Relaxed structures: amorphous Si0.6Al0.4N1.2 on 4H-SiC

The learned potential PET-MAD made the insulator by melting and quenching. DFT then relaxed each cell, the stacks only partly.

A periodic stack with two interfaces, and hydrogen caps where the channel is cut (Al24C120H24N80Si156), relaxed in r2SCAN:
404
Lattice="9.2284 5.328 0 -9.2284 5.328 0 0 0 45.1567" pbc="T T T"
Si 1.506 2.597 0.013
Si 4.566 2.644 0.013
Si -6.167 5.308 0.021
Si -0.06 5.316 0.031
Si 3.058 5.308 0.03
Si 6.119 5.266 0.006
Si 4.576 7.983 0.022
C -0.024 1.74 0.629
C -1.575 4.404 0.615
C 1.506 4.41 0.584
C -3.114 7.069 0.57
C 3.042 7.085 0.619
C 6.124 7.065 0.591
C -1.579 9.721 0.619
C 1.506 9.737 0.576
C -4.646 4.409 0.66
C 4.586 4.419 0.651
C -6.185 7.081 0.661
C -0.045 7.072 0.665
Si -0.002 1.769 2.511
Si -4.619 4.435 2.526
Si -1.545 4.435 2.509
Si 1.532 4.434 2.511
Si 4.614 4.437 2.531
Si -6.159 7.099 2.53
Si -3.081 7.096 2.489
Si -0.01 7.101 2.527
Si 3.07 7.104 2.516
Si 6.15 7.096 2.508
Si -1.545 9.758 2.505
Si 1.531 9.761 2.488
C -1.538 0.888 3.142
C 1.538 0.888 3.142
C -6.152 3.552 3.142
C -3.076 3.552 3.142
C 0 3.552 3.142
C 3.076 3.552 3.142
C 6.152 3.552 3.142
C -4.614 6.216 3.142
C -1.538 6.216 3.142
C 1.538 6.216 3.142
C 4.614 6.216 3.142
C 0 8.88 3.142
Si -1.538 0.888 5.036
Si 1.538 0.888 5.036
Si -6.152 3.552 5.036
Si -3.076 3.552 5.036
Si 0 3.552 5.036
Si 3.076 3.552 5.036
Si 6.152 3.552 5.036
Si -4.614 6.216 5.036
Si -1.538 6.216 5.036
Si 1.538 6.216 5.036
Si 4.614 6.216 5.036
Si 0 8.88 5.036
C -3.076 1.776 5.666
C 0 1.776 5.666
C 3.076 1.776 5.666
C -7.69 4.44 5.666
C -4.614 4.44 5.666
C -1.538 4.44 5.666
C 1.538 4.44 5.666
C 4.614 4.44 5.666
C 7.69 4.44 5.666
C -3.076 7.104 5.666
C 0 7.104 5.666
C 3.076 7.104 5.666
Si -3.076 1.776 7.554
Si 0 1.776 7.554
Si 3.076 1.776 7.554
Si -7.69 4.44 7.554
Si -4.614 4.44 7.554
Si -1.538 4.44 7.554
Si 1.538 4.44 7.554
Si 4.614 4.44 7.554
Si 7.69 4.44 7.554
Si -3.076 7.104 7.554
Si 0 7.104 7.554
Si 3.076 7.104 7.554
C 0 0 8.178
C -4.614 2.664 8.178
C -1.538 2.664 8.178
C 1.538 2.664 8.178
C 4.614 2.664 8.178
C -6.152 5.328 8.178
C -3.076 5.328 8.178
C 0 5.328 8.178
C 3.076 5.328 8.178
C 6.152 5.328 8.178
C -1.538 7.992 8.178
C 1.538 7.992 8.178
Si 0 0 10.071
Si -4.614 2.664 10.071
Si -1.538 2.664 10.071
Si 1.538 2.664 10.071
Si 4.614 2.664 10.071
Si -6.152 5.328 10.071
Si -3.076 5.328 10.071
Si 0 5.328 10.071
Si 3.076 5.328 10.071
Si 6.152 5.328 10.071
Si -1.538 7.992 10.071
Si 1.538 7.992 10.071
C -3.076 1.776 10.702
C 0 1.776 10.702
C 3.076 1.776 10.702
C -7.69 4.44 10.702
C -4.614 4.44 10.702
C -1.538 4.44 10.702
C 1.538 4.44 10.702
C 4.614 4.44 10.702
C 7.69 4.44 10.702
C -3.076 7.104 10.702
C 0 7.104 10.702
C 3.076 7.104 10.702
H -3.076 1.776 11.772
H 0 1.776 11.772
H 3.076 1.776 11.772
H -7.69 4.44 11.772
H -4.614 4.44 11.772
H -1.538 4.44 11.772
H 1.538 4.44 11.772
H 4.614 4.44 11.772
H 7.69 4.44 11.772
H -3.076 7.104 11.772
H 0 7.104 11.772
H 3.076 7.104 11.772
H -3.076 1.776 15.632
H 0 1.776 15.632
H 3.076 1.776 15.632
H -7.69 4.44 15.632
H -4.614 4.44 15.632
H -1.538 4.44 15.632
H 1.538 4.44 15.632
H 4.614 4.44 15.632
H 7.69 4.44 15.632
H -3.076 7.104 15.632
H 0 7.104 15.632
H 3.076 7.104 15.632
C -3.076 1.776 16.702
C 0 1.776 16.702
C 3.076 1.776 16.702
C -7.69 4.44 16.702
C -4.614 4.44 16.702
C -1.538 4.44 16.702
C 1.538 4.44 16.702
C 4.614 4.44 16.702
C 7.69 4.44 16.702
C -3.076 7.104 16.702
C 0 7.104 16.702
C 3.076 7.104 16.702
Si 0 0 17.333
Si -4.614 2.664 17.333
Si -1.538 2.664 17.333
Si 1.538 2.664 17.333
Si 4.614 2.664 17.333
Si -6.152 5.328 17.333
Si -3.076 5.328 17.333
Si 0 5.328 17.333
Si 3.076 5.328 17.333
Si 6.152 5.328 17.333
Si -1.538 7.992 17.333
Si 1.538 7.992 17.333
C 0 0 19.227
C -4.614 2.664 19.227
C -1.538 2.664 19.227
C 1.538 2.664 19.227
C 4.614 2.664 19.227
C -6.152 5.328 19.227
C -3.076 5.328 19.227
C 0 5.328 19.227
C 3.076 5.328 19.227
C 6.152 5.328 19.227
C -1.538 7.992 19.227
C 1.538 7.992 19.227
Si -3.076 1.776 19.85
Si 0 1.776 19.85
Si 3.076 1.776 19.85
Si -7.69 4.44 19.85
Si -4.614 4.44 19.85
Si -1.538 4.44 19.85
Si 1.538 4.44 19.85
Si 4.614 4.44 19.85
Si 7.69 4.44 19.85
Si -3.076 7.104 19.85
Si 0 7.104 19.85
Si 3.076 7.104 19.85
C -3.076 1.776 21.738
C 0 1.776 21.738
C 3.076 1.776 21.738
C -7.69 4.44 21.738
C -4.614 4.44 21.738
C -1.538 4.44 21.738
C 1.538 4.44 21.738
C 4.614 4.44 21.738
C 7.69 4.44 21.738
C -3.076 7.104 21.738
C 0 7.104 21.738
C 3.076 7.104 21.738
Si -1.538 0.888 22.369
Si 1.538 0.888 22.369
Si -6.152 3.552 22.369
Si -3.076 3.552 22.369
Si 0 3.552 22.369
Si 3.076 3.552 22.369
Si 6.152 3.552 22.369
Si -4.614 6.216 22.369
Si -1.538 6.216 22.369
Si 1.538 6.216 22.369
Si 4.614 6.216 22.369
Si 0 8.88 22.369
C -1.538 0.888 24.262
C 1.538 0.888 24.262
C -6.152 3.552 24.262
C -3.076 3.552 24.262
C 0 3.552 24.262
C 3.076 3.552 24.262
C 6.152 3.552 24.262
C -4.614 6.216 24.262
C -1.538 6.216 24.262
C 1.538 6.216 24.262
C 4.614 6.216 24.262
C 0 8.88 24.262
Si -3.067 1.787 24.875
Si 0.009 1.777 24.892
Si -4.603 4.442 24.903
Si 1.54 4.44 24.88
Si 4.615 4.439 24.867
Si -1.531 4.453 24.917
Si 7.702 4.452 24.904
Si -6.135 7.105 24.89
Si -3.07 7.106 24.922
Si -0.007 7.108 24.918
Si 3.081 7.109 24.878
Si 1.539 9.764 24.891
C -3.033 1.825 26.747
C 4.64 4.464 26.728
C 0.06 1.8 26.776
C -7.66 4.442 26.758
C -4.566 4.458 26.798
C -1.5 4.484 26.797
C 1.57 4.458 26.773
C 7.731 4.5 26.796
C -6.08 7.119 26.785
C -3.041 7.134 26.836
C 0.007 7.132 26.842
C 3.106 7.125 26.781
Si 1.612 2.672 27.334
Si 3.111 5.343 27.329
Si 6.173 5.396 27.335
Si -4.561 2.685 27.363
Si -1.473 2.696 27.421
Si 4.68 2.711 27.444
Si -6.107 5.327 27.4
Si 1.56 8.007 27.403
Si 0.069 0.047 27.466
Si 0.032 5.348 27.474
Si -3.034 5.365 27.526
Si -1.534 8.064 27.477
N 5.958 5.43 29.046
N 1.772 2.627 29.137
N -1.414 2.742 29.1
N -6.19 5.281 29.104
N 4.726 2.992 29.217
N -3.054 5.242 29.216
N 0.288 5.278 29.216
N -8.913 5.391 29.192
N 3.105 5.374 29.18
N 1.588 7.903 29.211
N 4.662 7.915 29.183
N -1.608 8.354 29.192
Al -2.883 3.492 29.816
Al 0.066 3.484 29.849
Si 3.207 3.523 29.801
Si 6.246 3.89 29.81
Si -7.486 6.191 29.771
Si 4.66 6.25 29.765
Al -6.07 3.611 29.868
Si 1.535 6.238 29.865
Al 0.027 9.017 29.914
Al -2.681 5.802 30.87
N 6.569 4.342 31.415
N -7.202 6.426 31.428
N 2.996 3.654 31.465
N 1.836 6.207 31.55
N 4.594 6.165 31.458
N 0.189 3.169 31.611
N -2.609 4.033 31.625
N -5.966 3.741 31.664
N 0.029 8.727 31.679
Si 3.244 5.243 32.038
N -2.393 6.991 32.153
Si -1.641 8.528 32.157
Si 1.702 2.636 32.255
Si -6.385 5.294 32.439
Al 6.211 5.892 32.486
Si -1.167 3.486 32.626
Al -4.217 3.924 32.655
N -4.775 5.696 32.919
Al 2.868 7.65 32.901
Al 0.97 5.824 33.231
N -1.914 2.027 33.289
Si 0.438 9.097 33.323
Si -3.452 6.633 33.524
N -0.462 4.785 33.611
N -7.484 4.873 33.707
N 2.952 5.579 33.674
N -1.282 9.108 33.734
N 1.906 2.678 33.914
N 1.194 7.604 33.939
N 4.372 8.044 33.861
N 5.8 5.457 34.349
N -3.958 8.089 34.272
Si 6.539 3.86 34.747
N -2.663 5.672 34.763
Si -2.192 1.431 34.898
Al 3.477 2.806 35.005
Si 4.025 5.645 35.024
Si -1.014 5.115 35.247
Al 0.735 2.263 35.397
Al -6.722 5.168 35.407
Si -4.731 2.963 35.517
N -0.683 0.9 35.622
Si 1.256 7.596 35.69
N -3.287 2.159 36.038
N -0.38 3.631 36.048
N -4.99 4.574 35.974
N 3.821 4.351 36.106
N -0.023 6.519 36.136
N 3.064 7.186 36.1
N 2.46 1.597 36.18
Si -3.576 5.572 36.259
N -1.971 9.201 36.29
N 1.142 9.335 36.304
Si -0.587 10.16 36.609
N -2.114 5.146 37.119
N -4.131 6.973 37.072
Si -1.091 3.808 37.605
Si -5.78 6.834 37.648
Al -2.903 8.378 37.634
Si -0.853 6.291 37.675
Si 3.949 4.427 37.828
Al 6.026 6.958 37.798
Si 3.086 7.122 37.932
Si 1.536 9.691 38.046
N 5.632 4.883 38.339
N -0.061 10.344 38.312
N -1.714 2.509 38.531
N -6.434 5.466 38.512
N 2.867 5.54 38.464
N -1.413 7.628 38.521
N 4.539 7.753 38.472
N -0.167 4.999 38.613
N 1.747 8.038 38.584
N 3.604 2.936 38.704
Si -0.165 10.498 40.054
Si -1.587 2.468 40.224
Al 5.964 5.087 40.16
Si -1.745 7.835 40.157
Al 4.535 8.027 40.237
Si 4.321 2.657 40.283
Si -0.078 4.995 40.278
Al 2.828 5.325 40.254
Si 1.445 7.99 40.288
Al -6.294 5.309 40.358
N -3.33 7.529 40.446
N 1.253 9.666 40.638
N -1.582 9.583 40.715
N -0.339 1.402 40.782
N 6.096 6.994 40.844
N -1.349 4.046 40.944
N -0.165 7.011 40.937
N 2.854 7.136 40.916
N 4.37 4.404 41.039
N 1.375 4.599 41.003
N -4.924 4.288 41.09
N -6.045 7.002 41.129
Al -0.027 1.607 42.592
Al -1.512 9.634 42.644
Al -1.647 4.351 42.698
Al 1.47 4.378 42.75
Si -4.668 4.476 42.714
Al 2.969 7.133 42.737
Al 6.11 7.052 42.713
Si 4.498 4.377 42.766
Si -0.077 7.047 42.766
Si -6.112 7.064 42.784
N 5.987 5.193 43.334
N 1.547 2.534 43.36
N -1.556 2.577 43.382
N -3.184 5.035 43.397
N -0.11 5.33 43.394
N 3.1 5.291 43.393
N 8.988 5.347 43.417
N 1.39 7.672 43.425
N -1.387 7.943 43.394
N 4.53 8.021 43.39
N 4.331 2.813 43.456
N -5.925 5.476 43.474
Si -1.552 2.615 45.14
Si -3.133 5.274 45.099
Si -1.561 7.945 45.116
Si 1.465 7.946 45.127
Si -0.055 10.614 45.085

A periodic stack with two interfaces, and hydrogen caps where the channel is cut (Al24C120H24N80Si156), relaxed in r2SCAN:
404
Lattice="9.2284 5.328 0 -9.2284 5.328 0 0 0 45.1284" pbc="T T T"
Si 4.521 2.646 0.043
Si -4.584 2.657 0.009
Si 1.506 2.67 0.011
Si 3.054 5.324 0.038
Si -0.034 5.383 0.006
Si -1.597 8.033 0.016
Si 1.58 8 0.032
C -0.003 1.765 0.628
C -7.706 4.448 0.579
C -4.603 4.445 0.612
C 4.577 4.425 0.639
C -1.556 4.463 0.612
C 1.503 4.458 0.625
C 7.664 4.454 0.603
C -6.199 7.073 0.621
C -3.127 7.123 0.642
C 6.166 7.076 0.577
C -0.017 7.154 0.629
C 3.106 7.093 0.669
Si 0.001 1.771 2.507
Si -7.694 4.444 2.487
Si -4.609 4.441 2.504
Si -1.541 4.444 2.506
Si 1.529 4.444 2.517
Si 4.609 4.438 2.521
Si 7.687 4.444 2.498
Si -6.161 7.091 2.514
Si -3.088 7.105 2.523
Si -0.003 7.119 2.515
Si 3.088 7.098 2.533
Si 6.156 7.093 2.491
C -1.538 0.888 3.142
C 1.538 0.888 3.142
C -6.152 3.552 3.142
C -3.076 3.552 3.142
C 0 3.552 3.142
C 3.076 3.552 3.142
C 6.152 3.552 3.142
C -4.614 6.216 3.142
C -1.538 6.216 3.142
C 1.538 6.216 3.142
C 4.614 6.216 3.142
C 0 8.88 3.142
Si -1.538 0.888 5.036
Si 1.538 0.888 5.036
Si -6.152 3.552 5.036
Si -3.076 3.552 5.036
Si 0 3.552 5.036
Si 3.076 3.552 5.036
Si 6.152 3.552 5.036
Si -4.614 6.216 5.036
Si -1.538 6.216 5.036
Si 1.538 6.216 5.036
Si 4.614 6.216 5.036
Si 0 8.88 5.036
C -3.076 1.776 5.666
C 0 1.776 5.666
C 3.076 1.776 5.666
C -7.69 4.44 5.666
C -4.614 4.44 5.666
C -1.538 4.44 5.666
C 1.538 4.44 5.666
C 4.614 4.44 5.666
C 7.69 4.44 5.666
C -3.076 7.104 5.666
C 0 7.104 5.666
C 3.076 7.104 5.666
Si -3.076 1.776 7.554
Si 0 1.776 7.554
Si 3.076 1.776 7.554
Si -7.69 4.44 7.554
Si -4.614 4.44 7.554
Si -1.538 4.44 7.554
Si 1.538 4.44 7.554
Si 4.614 4.44 7.554
Si 7.69 4.44 7.554
Si -3.076 7.104 7.554
Si 0 7.104 7.554
Si 3.076 7.104 7.554
C 0 0 8.178
C -4.614 2.664 8.178
C -1.538 2.664 8.178
C 1.538 2.664 8.178
C 4.614 2.664 8.178
C -6.152 5.328 8.178
C -3.076 5.328 8.178
C 0 5.328 8.178
C 3.076 5.328 8.178
C 6.152 5.328 8.178
C -1.538 7.992 8.178
C 1.538 7.992 8.178
Si 0 0 10.071
Si -4.614 2.664 10.071
Si -1.538 2.664 10.071
Si 1.538 2.664 10.071
Si 4.614 2.664 10.071
Si -6.152 5.328 10.071
Si -3.076 5.328 10.071
Si 0 5.328 10.071
Si 3.076 5.328 10.071
Si 6.152 5.328 10.071
Si -1.538 7.992 10.071
Si 1.538 7.992 10.071
C -3.076 1.776 10.702
C 0 1.776 10.702
C 3.076 1.776 10.702
C -7.69 4.44 10.702
C -4.614 4.44 10.702
C -1.538 4.44 10.702
C 1.538 4.44 10.702
C 4.614 4.44 10.702
C 7.69 4.44 10.702
C -3.076 7.104 10.702
C 0 7.104 10.702
C 3.076 7.104 10.702
H -3.076 1.776 11.772
H 0 1.776 11.772
H 3.076 1.776 11.772
H -7.69 4.44 11.772
H -4.614 4.44 11.772
H -1.538 4.44 11.772
H 1.538 4.44 11.772
H 4.614 4.44 11.772
H 7.69 4.44 11.772
H -3.076 7.104 11.772
H 0 7.104 11.772
H 3.076 7.104 11.772
H -3.076 1.776 15.632
H 0 1.776 15.632
H 3.076 1.776 15.632
H -7.69 4.44 15.632
H -4.614 4.44 15.632
H -1.538 4.44 15.632
H 1.538 4.44 15.632
H 4.614 4.44 15.632
H 7.69 4.44 15.632
H -3.076 7.104 15.632
H 0 7.104 15.632
H 3.076 7.104 15.632
C -3.076 1.776 16.702
C 0 1.776 16.702
C 3.076 1.776 16.702
C -7.69 4.44 16.702
C -4.614 4.44 16.702
C -1.538 4.44 16.702
C 1.538 4.44 16.702
C 4.614 4.44 16.702
C 7.69 4.44 16.702
C -3.076 7.104 16.702
C 0 7.104 16.702
C 3.076 7.104 16.702
Si 0 0 17.333
Si -4.614 2.664 17.333
Si -1.538 2.664 17.333
Si 1.538 2.664 17.333
Si 4.614 2.664 17.333
Si -6.152 5.328 17.333
Si -3.076 5.328 17.333
Si 0 5.328 17.333
Si 3.076 5.328 17.333
Si 6.152 5.328 17.333
Si -1.538 7.992 17.333
Si 1.538 7.992 17.333
C 0 0 19.227
C -4.614 2.664 19.227
C -1.538 2.664 19.227
C 1.538 2.664 19.227
C 4.614 2.664 19.227
C -6.152 5.328 19.227
C -3.076 5.328 19.227
C 0 5.328 19.227
C 3.076 5.328 19.227
C 6.152 5.328 19.227
C -1.538 7.992 19.227
C 1.538 7.992 19.227
Si -3.076 1.776 19.85
Si 0 1.776 19.85
Si 3.076 1.776 19.85
Si -7.69 4.44 19.85
Si -4.614 4.44 19.85
Si -1.538 4.44 19.85
Si 1.538 4.44 19.85
Si 4.614 4.44 19.85
Si 7.69 4.44 19.85
Si -3.076 7.104 19.85
Si 0 7.104 19.85
Si 3.076 7.104 19.85
C -3.076 1.776 21.738
C 0 1.776 21.738
C 3.076 1.776 21.738
C -7.69 4.44 21.738
C -4.614 4.44 21.738
C -1.538 4.44 21.738
C 1.538 4.44 21.738
C 4.614 4.44 21.738
C 7.69 4.44 21.738
C -3.076 7.104 21.738
C 0 7.104 21.738
C 3.076 7.104 21.738
Si -1.538 0.888 22.369
Si 1.538 0.888 22.369
Si -6.152 3.552 22.369
Si -3.076 3.552 22.369
Si 0 3.552 22.369
Si 3.076 3.552 22.369
Si 6.152 3.552 22.369
Si -4.614 6.216 22.369
Si -1.538 6.216 22.369
Si 1.538 6.216 22.369
Si 4.614 6.216 22.369
Si 0 8.88 22.369
C -1.538 0.888 24.262
C 1.538 0.888 24.262
C -6.152 3.552 24.262
C -3.076 3.552 24.262
C 0 3.552 24.262
C 3.076 3.552 24.262
C 6.152 3.552 24.262
C -4.614 6.216 24.262
C -1.538 6.216 24.262
C 1.538 6.216 24.262
C 4.614 6.216 24.262
C 0 8.88 24.262
Si -3.066 1.781 24.882
Si -0.009 1.778 24.862
Si -4.611 4.437 24.917
Si -1.54 4.445 24.878
Si 1.537 4.436 24.86
Si 4.608 4.425 24.876
Si -6.152 7.092 24.901
Si -3.063 7.101 24.938
Si 0.005 7.119 24.899
Si 3.081 7.103 24.896
Si -1.536 9.764 24.868
Si 1.537 9.768 24.933
C -0.023 1.794 26.721
C 1.522 4.426 26.723
C 4.598 4.396 26.748
C 7.69 4.44 26.708
C -3.048 1.785 26.764
C -4.606 4.414 26.838
C -1.528 4.461 26.78
C -6.153 7.069 26.786
C 0.025 7.14 26.79
C 3.094 7.085 26.796
C -3.024 7.091 26.9
C 1.527 9.77 26.899
Si 1.506 2.635 27.34
Si 3.061 5.272 27.323
Si 6.149 5.301 27.309
Si 0.021 5.368 27.328
Si -0.071 0.045 27.402
Si -1.524 2.701 27.388
Si -4.608 7.943 27.447
Si 4.644 7.935 27.448
Si -6.144 5.303 27.521
Si -3.057 5.283 27.459
Si 1.571 7.975 27.473
Si -1.466 8.075 27.529
N 1.365 2.589 29.046
N 6.07 5.206 28.98
N -0.415 0.35 29.065
N 2.969 5.168 29.097
N 0.071 5.498 29.07
N -4.77 7.727 29.162
N 4.76 7.728 29.187
N -1.254 8.455 29.198
N -1.453 2.995 29.251
N -5.944 5.156 29.285
N 1.718 7.791 29.272
N -3.026 5.055 29.351
Si 1.598 6.073 29.747
Si 0.012 1.846 29.76
Al 2.886 3.246 29.804
Si 7.474 4.716 29.752
Al 4.645 5.901 29.807
Si -1.183 4.724 29.933
Si -4.559 6.159 29.907
Si -3.207 3.19 30.006
Si -6.534 3.831 30.335
Al -0.003 8.226 30.537
N 1.299 9.253 31.317
N 0.146 1.738 31.422
N 7.353 4.864 31.425
N 4.529 5.14 31.448
N 1.584 5.906 31.425
N -5.244 3.886 31.516
N -4.456 6.594 31.538
N -2.854 2.778 31.608
N -0.862 4.649 31.565
N 2.84 3.243 31.677
Al 4.789 3.147 31.892
N -0.83 7.42 31.988
Si 2.911 4.959 32.073
Al -1.042 2.948 32.382
Al 8.617 5.671 32.402
Si -0.036 5.954 32.376
Al 1.674 2.016 32.518
Si -5.201 5.387 32.503
Si -4.155 3.137 32.725
Al 5.949 5.68 32.701
N -6.806 5.681 33.023
Si 1.59 9.406 33.025
Si -1.471 8.486 33.182
N 5.977 3.689 33.292
N 4.821 7 33.542
N -1.54 1.435 33.628
N -0.101 9.641 33.614
N 0.546 2.99 33.677
N -4.137 4.649 33.666
N 2.916 5.098 33.733
N 0.223 5.796 34.023
N 2.34 8.138 33.96
Si 3.29 6.686 34.204
Al 1.368 4.41 34.432
Si -0.385 2.021 34.782
N -1.72 7.824 34.817
Si -3.363 8.263 34.892
N -4.58 7.049 35.202
Si -4.382 5.306 35.264
Al -0.108 7.103 35.296
Al -0.135 10.04 35.547
N 0.689 1 35.654
Al 2.465 8.464 35.804
N 3.041 6.486 36.115
N 2.121 3.76 36.196
N 5.342 4.037 36.24
N -5.427 4.27 36.176
N -0.832 2.921 36.315
N 0.741 8.576 36.274
Al 3.815 2.843 36.484
N -3.141 5.085 36.565
N 0.115 5.831 36.623
N -3.495 2.146 36.796
Al -1.357 4.616 36.787
Al 0.915 2.404 36.857
Si 1.867 5.341 36.885
Al 4.769 5.966 36.928
N 7.973 4.911 37.141
Si -4.177 3.632 37.163
Al -1.821 1.552 37.322
Si 6.486 4.109 37.617
Al -3.299 6.347 38.005
Al 0.478 9.284 37.99
N -5.318 7.266 38.163
Si 0.07 6.209 38.315
N 5.581 5.243 38.534
N 1.615 5.408 38.544
N -1.515 5.38 38.601
N -2.624 7.975 38.556
N 1.139 2.185 38.677
N -7.244 4.849 38.741
N -4.572 3.784 38.851
Si -6.767 6.494 38.912
N 0.167 7.758 39.009
N -1.635 1.781 39.141
Si -0.162 2.315 39.84
Si -5.937 4.48 39.785
Si 6.553 5.893 39.835
Al 4.164 2.634 40.049
Al 1.643 4.711 40.235
Si -2.139 8.185 40.216
Si -4.017 3.039 40.334
Si -1.457 4.888 40.26
N -0.068 3.945 40.451
N -5.713 6.147 40.451
N 7.522 4.557 40.603
Si 0.568 7.614 40.658
N -2.819 4.116 40.935
N 5.474 6.748 40.874
N 2.964 3.677 41
N -1.257 6.666 41.02
N -5.592 3.441 41.079
N 0.101 1.323 41.196
N 1.567 6.341 41.154
N -3.579 8.035 41.181
N 0.787 9.056 41.383
Si -0.245 10.314 41.626
Al -4.876 6.218 42.315
Al 4.799 6.275 42.515
Si 5.892 3.418 42.743
Si -6.08 3.52 42.714
Si 2.849 3.542 42.671
Al -2.819 3.638 42.708
Si 0.019 1.905 42.797
Si 1.543 6.297 42.817
Si -1.517 6.436 42.765
N -0.153 0.237 43.342
N 5.877 5.036 43.331
N -5.992 5.123 43.336
N 2.929 5.255 43.349
N -2.958 5.465 43.309
N -4.519 2.683 43.36
N -1.382 2.748 43.394
N 1.489 2.72 43.388
N 4.336 2.668 43.366
N -0.033 5.749 43.41
N -1.897 7.993 43.412
N 1.925 7.844 43.476
Si 9.189 5.325 45.026
Si -1.509 2.667 45.107
Si -6.155 5.298 45.055
Si 6.114 5.279 45.053
Si -3.085 5.373 45.111
